Relaxed structures from a DFT study of the etch step (*O)4Si + HF(g) + HF(g) → (*O)3SiF + *OH + HF(g) (HF breaking the Si-O back bond, with a second HF as the proton's relay) on bare α-quartz SiO2(0001), closed by siloxane bridges

They can include metastable forms, forms that only their symmetry keeps from distorting, and reference structures, such as a clean host or a free molecule. Many lattices were held, and may come from another functional. Learned potentials proposed many of the starting structures, and made any amorphous part.

A slab (1 F, 15 H, 77 O and 35 Si atoms), relaxed in r2SCAN+rVV10 with the first 56 atoms held:
128
Lattice="12.8783 0 0 -6.4392 11.153 0 0 0 25" pbc="T T F"
O 4.898 0.035 6
H 0.004 0.703 6.009
O 0.299 1.628 6
H 8.283 2.296 6.009
O 8.578 3.221 6
H 3.683 3.89 6.009
O 3.978 4.815 6
H -0.916 5.483 6.009
O -0.621 6.408 6
H 7.363 7.076 6.009
O 7.658 8.001 6
H 2.764 8.669 6.009
O 3.058 9.595 6
H -1.836 10.263 6.009
H 6.634 0.006 6.192
H 2.035 1.599 6.192
H 10.314 3.192 6.192
H 5.714 4.786 6.192
H 1.115 6.379 6.192
H -3.484 7.972 6.192
H 4.794 9.565 6.192
O 7.541 0.274 6.441
O 2.942 1.867 6.441
O -1.658 3.46 6.441
O 6.621 5.053 6.441
O 2.022 6.647 6.441
O -2.578 8.24 6.441
O 5.701 9.833 6.441
Si 4.106 0.968 7.098
Si -0.493 2.562 7.098
Si 7.786 4.155 7.098
Si 3.187 5.748 7.098
Si -1.413 7.341 7.098
Si 6.866 8.935 7.098
Si 2.267 10.528 7.098
O 9.677 0.513 7.697
O 5.077 2.107 7.697
O 0.478 3.7 7.697
O 8.757 5.293 7.697
O 4.157 6.887 7.697
O -0.442 8.48 7.697
O -5.042 10.073 7.697
O -0.869 1.538 8.291
O 7.41 3.131 8.291
O 2.81 4.724 8.291
O -1.789 6.317 8.291
O 6.49 7.911 8.291
O 1.891 9.504 8.291
O -2.709 11.097 8.291
Si 10.744 0.739 8.89
Si 6.144 2.333 8.89
Si 1.545 3.926 8.89
Si -3.054 5.519 8.89
Si 5.225 7.113 8.89
Si 0.625 8.706 8.89
Si -3.974 10.299 8.89
O 10.212 4.053 9.412
O 4.708 10.434 9.44
O 6.55 0.88 9.451
O 1.936 2.478 9.466
O 5.642 5.664 9.455
O 0.976 7.243 9.484
O -3.544 8.856 9.462
O 10.171 1.584 10.14
O 5.54 3.165 10.126
O 0.93 4.748 10.142
O -3.633 6.356 10.135
O 4.623 7.944 10.129
O 0.067 9.553 10.145
O -4.582 11.133 10.127
Si 1.855 1.474 10.724
Si 10.288 3.097 10.709
Si 5.569 4.664 10.712
Si -3.622 7.857 10.721
Si 4.626 9.448 10.707
Si 0.05 11.057 10.727
Si 0.935 6.257 10.753
H -0.484 3.805 11.044
O -1.262 3.49 11.524
O 5.176 0 11.676
O 7.731 0.304 11.688
O 0.538 1.614 11.663
O 3.107 1.82 11.683
O 4.264 4.797 11.667
O 6.841 4.965 11.663
O -0.348 6.24 11.746
O 2.201 6.614 11.685
O 7.941 7.988 11.659
O -2.364 8.173 11.69
O 3.313 9.57 11.652
O 5.877 9.793 11.668
O 9.119 3.269 11.808
Si 7.866 0.359 13.307
Si 0.484 1.48 13.289
Si 3.237 1.911 13.299
Si 4.235 4.622 13.291
Si 6.987 5.064 13.278
Si 2.339 6.699 13.305
Si 7.898 7.817 13.283
Si -2.245 8.275 13.309
Si 3.282 9.421 13.278
Si 6.016 9.891 13.282
Si -1.304 11.005 13.304
Si 8.966 3.044 13.404
Si -0.396 6.148 13.38
O 8.939 1.469 13.739
O 4.277 3.065 13.688
O 7.985 6.259 13.666
O 3.362 7.868 13.689
O -1.226 9.447 13.706
O -5.842 11.065 13.657
O 7.554 3.676 13.845
O 6.556 8.482 13.846
O 1.933 10.074 13.835
O 3.779 0.502 13.858
O 6.406 0.621 13.938
O 1.78 2.22 13.917
O -0.297 4.654 13.946
O 2.897 5.295 13.858
O 5.533 5.338 13.921
O -1.732 6.865 13.893
O 0.886 6.964 13.939
O -3.704 8.567 13.925
O 4.561 10.17 13.914
O -0.836 2.068 13.966
O 10.106 3.775 14.267
Si -1.225 3.505 14.578
F -1.007 3.486 16.132

A slab (1 F, 15 H, 77 O and 35 Si atoms), relaxed in r2SCAN+rVV10 with the first 56 atoms held:
128
Lattice="12.8783 0 0 -6.4392 11.153 0 0 0 25" pbc="T T F"
O 4.898 0.035 6
H 0.004 0.703 6.009
O 0.299 1.628 6
H 8.283 2.296 6.009
O 8.578 3.221 6
H 3.683 3.89 6.009
O 3.978 4.815 6
H -0.916 5.483 6.009
O -0.621 6.408 6
H 7.363 7.076 6.009
O 7.658 8.001 6
H 2.764 8.669 6.009
O 3.058 9.595 6
H -1.836 10.263 6.009
H 6.634 0.006 6.192
H 2.035 1.599 6.192
H 10.314 3.192 6.192
H 5.714 4.786 6.192
H 1.115 6.379 6.192
H -3.484 7.972 6.192
H 4.794 9.565 6.192
O 7.541 0.274 6.441
O 2.942 1.867 6.441
O -1.658 3.46 6.441
O 6.621 5.053 6.441
O 2.022 6.647 6.441
O -2.578 8.24 6.441
O 5.701 9.833 6.441
Si 4.106 0.968 7.098
Si -0.493 2.562 7.098
Si 7.786 4.155 7.098
Si 3.187 5.748 7.098
Si -1.413 7.341 7.098
Si 6.866 8.935 7.098
Si 2.267 10.528 7.098
O 9.677 0.513 7.697
O 5.077 2.107 7.697
O 0.478 3.7 7.697
O 8.757 5.293 7.697
O 4.157 6.887 7.697
O -0.442 8.48 7.697
O -5.042 10.073 7.697
O -0.869 1.538 8.291
O 7.41 3.131 8.291
O 2.81 4.724 8.291
O -1.789 6.317 8.291
O 6.49 7.911 8.291
O 1.891 9.504 8.291
O -2.709 11.097 8.291
Si 10.744 0.739 8.89
Si 6.144 2.333 8.89
Si 1.545 3.926 8.89
Si -3.054 5.519 8.89
Si 5.225 7.113 8.89
Si 0.625 8.706 8.89
Si -3.974 10.299 8.89
O 6.578 0.89 9.448
O 1.949 2.458 9.423
O 10.003 4.054 9.496
O 5.65 5.67 9.466
O 1.001 7.268 9.518
O -3.526 8.868 9.467
O 4.777 10.457 9.451
O 10.008 1.51 10.087
O 5.547 3.164 10.129
O -3.653 6.387 10.11
O 4.675 7.971 10.145
O 0.053 9.568 10.136
O 1.067 4.785 10.169
O -4.508 11.13 10.159
Si 1.957 1.486 10.694
Si 10.258 2.995 10.673
Si 5.609 4.661 10.715
Si -3.622 7.865 10.72
Si 4.67 9.478 10.723
Si 0.05 11.069 10.721
Si 1.044 6.274 10.789
O -1.06 3.223 10.952
H -0.486 2.455 11.106
O 5.149 0.067 11.635
O 0.635 1.541 11.645
O 6.906 4.935 11.65
O 3.341 9.616 11.646
O 7.705 0.296 11.727
O 3.152 1.933 11.676
O 4.323 4.798 11.691
O 2.334 6.665 11.691
O 7.94 8.043 11.658
O -2.358 8.124 11.703
O 5.891 9.873 11.72
O -0.167 6.336 11.866
O 9.279 3.072 11.967
F -2.002 4.827 12.571
Si 7.812 0.306 13.349
Si 0.493 1.596 13.272
Si 3.244 1.991 13.298
Si 4.298 4.649 13.312
Si 7.046 5.085 13.263
Si 2.472 6.756 13.306
Si 7.905 7.881 13.282
Si -2.224 8.318 13.308
Si 3.295 9.451 13.271
Si 5.996 9.987 13.338
Si -1.35 11.068 13.258
Si -0.245 6.321 13.501
O -0.85 2.405 13.566
Si 8.952 2.943 13.554
O 8.004 6.313 13.648
O -1.234 9.524 13.649
O 4.312 3.096 13.736
O 3.523 7.908 13.667
O 0.471 0.078 13.792
O 3.723 0.546 13.817
Si -1.427 3.899 13.756
O 1.894 10.004 13.817
O 6.354 0.642 13.945
O 8.858 1.383 13.903
O 1.782 2.327 13.898
O 7.57 3.692 13.863
O 2.972 5.338 13.881
O 5.599 5.372 13.917
O -3.683 8.606 13.924
O 6.599 8.595 13.883
O 4.526 10.253 13.938
O -1.586 7.03 14.011
O 1.067 7.098 14.014
O -0.231 4.854 14.236
O 10.072 3.615 14.531

A slab (1 F, 15 H, 77 O and 35 Si atoms), relaxed in r2SCAN+rVV10 with the first 56 atoms held:
128
Lattice="12.8783 0 0 -6.4392 11.153 0 0 0 25" pbc="T T F"
O 4.898 0.035 6
H 0.004 0.703 6.009
O 0.299 1.628 6
H 8.283 2.296 6.009
O 8.578 3.222 6
H 3.683 3.89 6.009
O 3.978 4.815 6
H -0.916 5.483 6.009
O -0.621 6.408 6
H 7.363 7.076 6.009
O 7.658 8.001 6
H 2.764 8.669 6.009
O 3.058 9.595 6
H -1.836 10.263 6.009
H 6.634 0.006 6.192
H 2.035 1.599 6.192
H 10.314 3.192 6.192
H 5.714 4.786 6.192
H 1.115 6.379 6.192
H -3.484 7.972 6.192
H 4.794 9.565 6.192
O 7.541 0.274 6.441
O 2.942 1.867 6.441
O -1.658 3.46 6.441
O 6.621 5.054 6.441
O 2.022 6.647 6.441
O -2.578 8.24 6.441
O 5.701 9.833 6.441
Si 4.106 0.968 7.098
Si -0.493 2.562 7.098
Si 7.786 4.155 7.098
Si 3.186 5.748 7.098
Si -1.413 7.342 7.098
Si 6.866 8.935 7.098
Si 2.267 10.528 7.098
O 9.677 0.514 7.697
O 5.077 2.107 7.697
O 0.478 3.7 7.697
O 8.757 5.293 7.697
O 4.157 6.887 7.697
O -0.442 8.48 7.697
O -5.042 10.073 7.697
O -0.869 1.538 8.291
O 7.41 3.131 8.291
O 2.81 4.724 8.291
O -1.789 6.317 8.291
O 6.49 7.911 8.291
O 1.891 9.504 8.291
O -2.709 11.097 8.291
Si 10.744 0.739 8.89
Si 6.144 2.333 8.89
Si 1.545 3.926 8.89
Si -3.054 5.519 8.89
Si 5.224 7.113 8.89
Si 0.625 8.706 8.89
Si -3.974 10.299 8.89
O 6.575 0.887 9.443
O 1.933 2.476 9.455
O 10.071 4.061 9.492
O 5.643 5.667 9.463
O 1.003 7.267 9.519
O -3.531 8.861 9.464
O 4.769 10.455 9.456
O 10.011 1.521 10.084
O 5.549 3.163 10.13
O 0.973 4.791 10.148
O -3.655 6.378 10.114
O 4.674 7.97 10.145
O 0.055 9.564 10.138
O -4.509 11.133 10.146
Si 1.916 1.48 10.719
Si 10.278 2.994 10.68
Si 5.604 4.66 10.716
Si -3.63 7.861 10.72
Si 4.669 9.478 10.729
Si 0.045 11.069 10.719
H -0.573 3.932 10.761
Si 1.033 6.288 10.794
O -1.032 3.119 11.007
O 5.144 0.06 11.629
O 6.902 4.94 11.648
O 3.331 9.607 11.644
O 7.701 0.299 11.721
O 0.634 1.47 11.679
O 3.142 1.94 11.669
O 4.318 4.793 11.691
O 2.329 6.641 11.686
O 7.933 8.033 11.659
O -2.363 8.114 11.701
O 5.882 9.861 11.736
O -0.175 6.306 11.875
O 9.296 3.076 11.968
F -1.957 4.788 12.593
Si 7.805 0.304 13.344
Si 0.477 1.574 13.273
Si 3.222 1.982 13.291
Si 4.291 4.632 13.313
Si 7.039 5.08 13.262
Si 2.466 6.742 13.307
Si 7.894 7.874 13.284
Si -2.233 8.317 13.307
Si 3.284 9.443 13.268
Si -1.36 11.066 13.254
Si 5.986 9.982 13.357
Si -0.259 6.306 13.52
O -0.855 2.384 13.636
Si 8.952 2.941 13.554
O -1.241 9.52 13.645
O 4.301 3.082 13.735
O 7.998 6.306 13.65
O 3.511 7.897 13.66
O 0.448 0.065 13.84
O 3.711 0.537 13.808
O 7.564 3.682 13.849
Si -1.42 3.873 13.814
O 1.88 9.998 13.809
O 6.347 0.639 13.938
O 8.855 1.379 13.894
O 1.768 2.316 13.904
O 2.963 5.325 13.878
O 5.591 5.358 13.918
O -3.693 8.602 13.92
O 6.587 8.58 13.888
O 4.508 10.238 13.947
O -1.6 7.025 14.009
O 1.059 7.091 14.005
O -0.238 4.855 14.283
O 10.052 3.619 14.55

A slab (1 F, 15 H, 77 O and 35 Si atoms), relaxed in r2SCAN+rVV10 with the first 56 atoms held:
128
Lattice="12.8783 0 0 -6.4392 11.153 0 0 0 25" pbc="T T F"
O 4.898 0.035 6
H 0.004 0.703 6.009
O 0.299 1.628 6
H 8.283 2.296 6.009
O 8.578 3.221 6
H 3.683 3.89 6.009
O 3.978 4.815 6
H -0.916 5.483 6.009
O -0.621 6.408 6
H 7.363 7.076 6.009
O 7.658 8.001 6
H 2.764 8.669 6.009
O 3.058 9.595 6
H -1.836 10.263 6.009
H 6.634 0.006 6.192
H 2.035 1.599 6.192
H 10.314 3.192 6.192
H 5.714 4.786 6.192
H 1.115 6.379 6.192
H -3.484 7.972 6.192
H 4.794 9.565 6.192
O 7.541 0.274 6.441
O 2.942 1.867 6.441
O -1.658 3.46 6.441
O 6.621 5.053 6.441
O 2.022 6.647 6.441
O -2.578 8.24 6.441
O 5.701 9.833 6.441
Si 4.106 0.968 7.098
Si -0.493 2.562 7.098
Si 7.786 4.155 7.098
Si 3.187 5.748 7.098
Si -1.413 7.341 7.098
Si 6.866 8.935 7.098
Si 2.267 10.528 7.098
O 9.677 0.513 7.697
O 5.077 2.107 7.697
O 0.478 3.7 7.697
O 8.757 5.293 7.697
O 4.157 6.887 7.697
O -0.442 8.48 7.697
O -5.042 10.073 7.697
O -0.869 1.538 8.291
O 7.41 3.131 8.291
O 2.81 4.724 8.291
O -1.789 6.317 8.291
O 6.49 7.911 8.291
O 1.891 9.504 8.291
O -2.709 11.097 8.291
Si 10.744 0.739 8.89
Si 6.144 2.333 8.89
Si 1.545 3.926 8.89
Si -3.054 5.519 8.89
Si 5.225 7.113 8.89
Si 0.625 8.706 8.89
Si -3.974 10.299 8.89
O 10.202 4.053 9.415
O 4.716 10.438 9.444
O 6.548 0.88 9.45
O 1.945 2.472 9.461
O 5.64 5.663 9.453
O 0.976 7.246 9.487
O -3.544 8.86 9.467
O 10.152 1.576 10.135
O 5.546 3.166 10.13
O 0.971 4.748 10.144
O -3.633 6.359 10.134
O 4.626 7.945 10.13
O 0.058 9.553 10.139
O -4.582 11.136 10.135
Si 1.883 1.479 10.722
Si 10.255 3.09 10.705
Si 5.567 4.668 10.713
Si 0.937 6.245 10.749
Si -3.616 7.857 10.722
Si 4.632 9.448 10.707
Si 0.05 11.054 10.723
H -0.479 2.958 11.359
O -1.302 3.433 11.545
O 5.182 0 11.682
O 7.738 0.289 11.677
O 0.562 1.659 11.683
O 3.121 1.811 11.697
O 4.262 4.794 11.668
O 6.832 4.986 11.666
O -0.348 6.249 11.739
O 2.199 6.623 11.687
O 7.95 7.987 11.665
O -2.358 8.177 11.69
O 3.326 9.573 11.658
O 5.889 9.793 11.663
O 9.062 3.312 11.77
Si 7.884 0.361 13.293
Si 0.518 1.474 13.327
Si 3.268 1.909 13.313
Si 4.237 4.631 13.292
Si 6.984 5.072 13.281
Si 2.337 6.702 13.304
Si 7.913 7.814 13.288
Si -2.232 8.269 13.309
Si 3.296 9.42 13.284
Si 6.031 9.883 13.276
Si -1.283 10.997 13.308
Si 8.955 3.06 13.368
Si -0.39 6.141 13.366
O -5.813 11.053 13.639
O 8.955 1.483 13.693
O 4.297 3.073 13.691
O 7.992 6.257 13.674
O 3.364 7.868 13.697
O -1.209 9.439 13.707
O 7.549 3.68 13.844
O 6.569 8.479 13.849
O 1.955 10.087 13.843
O 3.807 0.501 13.872
O 6.427 0.621 13.933
O 1.813 2.208 13.943
O -0.285 4.645 13.933
O 2.897 5.296 13.858
O 5.531 5.352 13.924
O -1.728 6.854 13.887
O 0.885 6.96 13.941
O -3.69 8.566 13.929
O 4.581 10.168 13.914
O -0.806 2.062 13.989
O 10.112 3.78 14.216
Si -1.228 3.51 14.562
F -1.046 3.506 16.122
